Relaxed structures: Fm-3m Na2O(110) on Fm-3m RbH(100)

5 cells of Na2O(110) on 6 of RbH(100), with [1-11] along [01-3]; the film is strained by +3.5% and −2.4% in the plane and +0.5% along its normal. The learned potential PET-MAD placed the film on the substrate, for up to three pairs of terminations. DFT then relaxed up to 6 Å on each side of the interface, with the rest of the substrate held and the rest of the film rigid, and the same atoms of each slab alone.

The interface (42 H, 100 Na, 50 O and 42 Rb atoms), relaxed in r2SCAN+rVV10:
234
Lattice="4.2148 8.4297 0 -8.4297 8.4297 0 0 0 51.2" pbc="T T F"
Rb -0.001 4.213 6.68
Rb -4.216 8.428 6.68
Rb -0.001 8.428 6.68
Rb 4.214 8.428 6.68
Rb -4.216 12.643 6.68
Rb -0.001 12.643 6.68
H -2.113 6.318 6.754
H 2.102 6.318 6.754
H -6.328 10.533 6.754
H -2.113 10.533 6.754
H 2.102 10.533 6.754
H -2.113 14.748 6.754
H -0.002 0.002 9.646
H -4.217 4.217 9.646
H -0.002 4.217 9.646
H -4.217 8.431 9.646
H -0.002 8.431 9.646
H -4.217 12.646 9.646
Rb -2.098 2.116 9.66
Rb -6.313 6.331 9.66
Rb -2.098 6.33 9.66
Rb 2.117 6.33 9.66
Rb -6.313 10.545 9.66
Rb -2.098 10.545 9.66
Rb 0 0 12.64
H -2.107 2.107 12.64
Rb -4.215 4.215 12.64
Rb 0 4.215 12.64
H -6.322 6.322 12.64
H -2.107 6.322 12.64
H 2.107 6.322 12.64
Rb -4.215 8.43 12.64
Rb 0 8.43 12.64
H -6.322 10.537 12.64
H -2.107 10.537 12.64
Rb -4.215 12.645 12.64
H 0 0 15.621
Rb -2.107 2.107 15.621
H -4.215 4.215 15.621
H 0 4.215 15.621
Rb -6.322 6.322 15.621
Rb -2.107 6.322 15.621
Rb 2.107 6.322 15.621
H -4.215 8.43 15.621
H 0 8.43 15.621
Rb -6.322 10.537 15.621
Rb -2.107 10.537 15.621
H -4.215 12.645 15.621
Rb 0 0 18.601
H -2.107 2.107 18.601
Rb -4.215 4.215 18.601
Rb 0 4.215 18.601
H -6.322 6.322 18.601
H -2.107 6.322 18.601
H 2.107 6.322 18.601
Rb -4.215 8.43 18.601
Rb 0 8.43 18.601
H -6.322 10.537 18.601
H -2.107 10.537 18.601
Rb -4.215 12.645 18.601
H 0.126 4.11 21.524
H -4.265 4.342 21.535
Rb -1.947 6.203 21.509
H 0.001 8.386 21.519
H 4.032 8.449 21.471
Rb -6.356 10.382 21.511
Rb 2.113 6.309 21.579
H -4.043 8.36 21.564
Rb -2.032 10.558 21.618
Rb 2.002 10.635 21.587
H -4.252 12.574 21.641
Rb -2.201 14.844 21.552
H -6.226 6.356 24.372
Rb -4.495 8.322 24.376
H -6.723 9.781 24.354
Rb -3.83 4.814 24.487
Rb -0.511 8.28 24.49
Rb 3.355 8.906 24.473
H 1.004 10.588 24.455
Rb 1.086 3.995 24.569
H -1.241 5.572 24.581
Rb -3.649 12.779 24.596
H 2.512 6.326 25.142
H -2.719 10.126 25.296
Na -6.174 6.673 26.812
Na 0.79 10.134 26.85
Na -1.488 6.077 26.873
Na -7.258 9.509 26.923
O -3.817 6.402 27.013
O -1.169 1.288 27.137
Na 1.882 7.649 27.095
Na -2.623 8.528 27.106
Na -4.034 11.067 27.102
O -0.365 8.102 27.179
O -6.342 11.581 27.185
O -3.003 13.118 27.247
Na -5.262 13.586 27.156
Na -0.211 3.325 27.275
Na -0.782 12.796 27.285
Na -4.461 7.654 28.907
O -6.717 8.109 28.889
Na -1.952 2.549 29.037
O -0.85 4.712 28.974
Na -3.103 5.183 28.965
O 2.541 6.425 29.032
Na 0.185 6.829 29.017
Na 3.643 8.51 28.969
Na -0.981 9.391 28.99
O -3.38 9.76 28.991
Na -5.705 10.228 29.026
O 0.009 11.488 28.975
Na -3.545 14.439 29.033
Na 1.49 4.346 29.069
Na -2.378 11.848 29.09
Na -0.221 3.459 30.948
O -3.787 6.407 30.932
Na -6.085 6.843 30.935
Na 1.909 7.679 30.933
Na -2.745 8.512 30.908
Na -7.378 9.358 30.941
Na -0.608 12.74 30.936
O -1.261 1.355 30.964
Na -1.473 5.988 30.955
O -0.419 8.1 30.968
Na 0.625 10.201 30.978
Na -4.017 11.028 30.978
O -6.324 11.467 30.976
O -2.938 13.154 30.985
Na -5.251 13.588 30.963
Na -1.89 2.614 32.898
Na 1.482 4.3 32.898
O -0.839 4.724 32.897
Na -3.159 5.151 32.898
O 2.532 6.41 32.897
Na 0.213 6.837 32.898
Na -4.419 7.671 32.898
O -6.74 8.096 32.897
Na 3.585 8.523 32.898
Na -1.047 9.357 32.898
O -3.368 9.782 32.897
Na -5.688 10.209 32.898
O 0.003 11.468 32.897
Na -2.316 11.894 32.898
Na -3.576 14.415 32.898
O -1.261 1.352 34.837
Na -0.209 3.465 34.838
Na -1.468 5.986 34.838
O -3.79 6.41 34.837
Na -6.11 6.837 34.838
Na 1.904 7.671 34.838
O -0.418 8.096 34.837
Na -2.738 8.523 34.838
Na -7.369 9.357 34.838
Na 0.634 10.208 34.838
Na -3.997 11.043 34.838
O -6.319 11.468 34.837
Na -0.625 12.729 34.838
O -2.947 13.154 34.837
Na -5.266 13.58 34.838
Na -1.89 2.614 36.778
Na 1.482 4.3 36.778
O -0.839 4.724 36.777
Na -3.159 5.151 36.778
O 2.532 6.41 36.777
Na 0.213 6.837 36.778
Na -4.419 7.671 36.778
O -6.74 8.096 36.777
Na 3.585 8.523 36.778
Na -1.047 9.357 36.778
O -3.368 9.782 36.777
Na -5.688 10.209 36.778
O 0.003 11.468 36.777
Na -2.316 11.894 36.778
Na -3.576 14.415 36.778
O -1.261 1.352 38.717
Na -0.209 3.465 38.718
Na -1.468 5.986 38.718
O -3.79 6.41 38.717
Na -6.11 6.837 38.718
Na 1.904 7.671 38.718
O -0.418 8.096 38.717
Na -2.738 8.523 38.718
Na -7.369 9.357 38.718
Na 0.634 10.208 38.718
Na -3.997 11.043 38.718
O -6.319 11.468 38.717
Na -0.625 12.729 38.718
O -2.947 13.154 38.717
Na -5.266 13.58 38.718
Na -1.889 2.615 40.645
Na 1.482 4.301 40.645
O -0.837 4.724 40.623
Na -3.156 5.146 40.644
O 2.535 6.41 40.623
Na 0.216 6.832 40.644
Na -4.418 7.673 40.645
O -6.738 8.096 40.623
Na 3.588 8.518 40.644
Na -1.046 9.359 40.645
O -3.366 9.782 40.623
Na -5.685 10.204 40.644
O 0.006 11.468 40.623
Na -2.313 11.89 40.644
Na -3.575 14.417 40.645
Na -0.204 3.461 42.566
Na -1.469 5.987 42.568
Na -6.105 6.833 42.566
Na 1.903 7.673 42.568
Na -2.733 8.519 42.566
Na -7.369 9.359 42.568
Na 0.639 10.205 42.566
Na -3.998 11.045 42.568
Na -0.626 12.731 42.568
Na -5.262 13.577 42.566
O -1.258 1.351 42.658
O -3.787 6.409 42.658
O -0.415 8.095 42.658
O -6.316 11.467 42.658
O -2.944 13.153 42.658
O -0.835 4.723 44.372
O 2.537 6.409 44.372
O -6.736 8.095 44.372
O -3.364 9.781 44.372
O 0.008 11.466 44.372
Na -1.936 2.719 44.557
Na 1.436 4.405 44.557
Na -3.101 5.037 44.552
Na 0.271 6.723 44.552
Na -4.465 7.777 44.557
Na 3.643 8.408 44.552
Na -1.093 9.463 44.557
Na -5.63 10.095 44.552
Na -2.258 11.78 44.552
Na -3.622 14.521 44.557

The strained slab of Fm-3m Na2O(110) alone (100 Na and 50 O atoms), relaxed in r2SCAN+rVV10:
150
Lattice="4.2148 8.4297 0 -8.4297 8.4297 0 0 0 30.72" pbc="T T F"
Na -0.153 3.348 6.613
Na -1.524 6.092 6.611
Na -6.053 6.72 6.608
Na 1.848 7.778 6.612
Na -2.681 8.406 6.612
Na -7.425 9.464 6.615
Na 0.691 10.092 6.614
Na -4.054 11.151 6.609
Na -0.681 12.835 6.611
Na -5.211 13.464 6.615
O -1.26 1.349 6.792
O -3.789 6.407 6.789
O -0.416 8.093 6.791
O -6.318 11.465 6.792
O -2.945 13.15 6.789
O -0.839 4.722 8.504
O 2.533 6.407 8.504
O -6.739 8.093 8.503
O -3.367 9.779 8.503
O 0.004 11.465 8.504
Na -1.895 2.619 8.584
Na 1.476 4.303 8.585
Na -3.158 5.141 8.585
Na 0.216 6.826 8.585
Na -4.424 7.675 8.582
Na 3.587 8.512 8.586
Na -1.052 9.361 8.584
Na -5.683 10.198 8.585
Na -2.313 11.883 8.584
Na -3.579 14.419 8.584
O -1.261 1.349 10.539
Na -0.207 3.456 10.509
Na -1.472 5.985 10.506
O -3.791 6.407 10.538
Na -6.108 6.828 10.508
Na 1.9 7.671 10.508
O -0.419 8.093 10.539
Na -2.737 8.514 10.507
Na -7.372 9.357 10.506
Na 0.636 10.2 10.509
Na -4 11.044 10.509
O -6.318 11.464 10.538
Na -0.629 12.729 10.508
O -2.947 13.151 10.538
Na -5.265 13.573 10.508
Na -1.892 2.61 12.453
Na 1.48 4.296 12.453
O -0.841 4.721 12.452
Na -3.161 5.147 12.453
O 2.53 6.407 12.452
Na 0.211 6.833 12.453
Na -4.421 7.668 12.453
O -6.742 8.093 12.452
Na 3.583 8.519 12.453
Na -1.049 9.354 12.453
O -3.37 9.779 12.452
Na -5.69 10.205 12.453
O 0.002 11.465 12.452
Na -2.318 11.891 12.453
Na -3.577 14.412 12.453
O -1.263 1.349 14.393
Na -0.211 3.462 14.393
Na -1.47 5.982 14.393
O -3.792 6.407 14.393
Na -6.111 6.834 14.393
Na 1.902 7.668 14.393
O -0.42 8.093 14.393
Na -2.74 8.519 14.393
Na -7.371 9.354 14.393
Na 0.632 10.205 14.393
Na -3.999 11.04 14.393
O -6.321 11.465 14.393
Na -0.627 12.726 14.393
O -2.949 13.151 14.393
Na -5.268 13.577 14.393
Na -1.892 2.61 16.334
Na 1.48 4.296 16.334
O -0.841 4.721 16.333
Na -3.161 5.147 16.333
O 2.53 6.407 16.333
Na 0.211 6.833 16.333
Na -4.421 7.668 16.334
O -6.742 8.093 16.333
Na 3.583 8.519 16.333
Na -1.049 9.354 16.334
O -3.37 9.779 16.333
Na -5.69 10.205 16.333
O 0.002 11.465 16.333
Na -2.318 11.891 16.333
Na -3.577 14.412 16.334
O -1.263 1.349 18.273
Na -0.211 3.462 18.273
Na -1.47 5.982 18.274
O -3.792 6.407 18.273
Na -6.111 6.834 18.273
Na 1.902 7.668 18.274
O -0.42 8.093 18.273
Na -2.74 8.519 18.273
Na -7.371 9.354 18.274
Na 0.632 10.205 18.273
Na -3.999 11.04 18.274
O -6.321 11.465 18.273
Na -0.627 12.726 18.274
O -2.949 13.151 18.273
Na -5.268 13.577 18.273
Na -1.891 2.612 20.201
Na 1.481 4.298 20.201
O -0.839 4.721 20.178
Na -3.158 5.143 20.2
O 2.533 6.407 20.178
Na 0.214 6.829 20.2
Na -4.42 7.67 20.201
O -6.74 8.093 20.178
Na 3.586 8.515 20.2
Na -1.048 9.356 20.201
O -3.368 9.779 20.178
Na -5.687 10.201 20.2
O 0.004 11.465 20.178
Na -2.315 11.887 20.2
Na -3.577 14.413 20.201
Na -0.206 3.458 22.121
Na -1.471 5.984 22.123
Na -6.107 6.83 22.121
Na 1.901 7.67 22.123
Na -2.735 8.516 22.121
Na -7.371 9.356 22.123
Na 0.637 10.202 22.121
Na -3.999 11.042 22.123
Na -0.627 12.728 22.123
Na -5.264 13.574 22.121
O -1.26 1.348 22.213
O -3.789 6.406 22.213
O -0.417 8.092 22.213
O -6.318 11.463 22.213
O -2.946 13.149 22.213
O -0.837 4.72 23.927
O 2.535 6.405 23.927
O -6.738 8.091 23.927
O -3.366 9.777 23.927
O 0.006 11.463 23.927
Na -1.938 2.716 24.113
Na 1.434 4.402 24.113
Na -3.103 5.034 24.107
Na 0.269 6.719 24.107
Na -4.466 7.774 24.113
Na 3.641 8.405 24.107
Na -1.095 9.46 24.113
Na -5.631 10.091 24.107
Na -2.26 11.777 24.107
Na -3.623 14.517 24.113
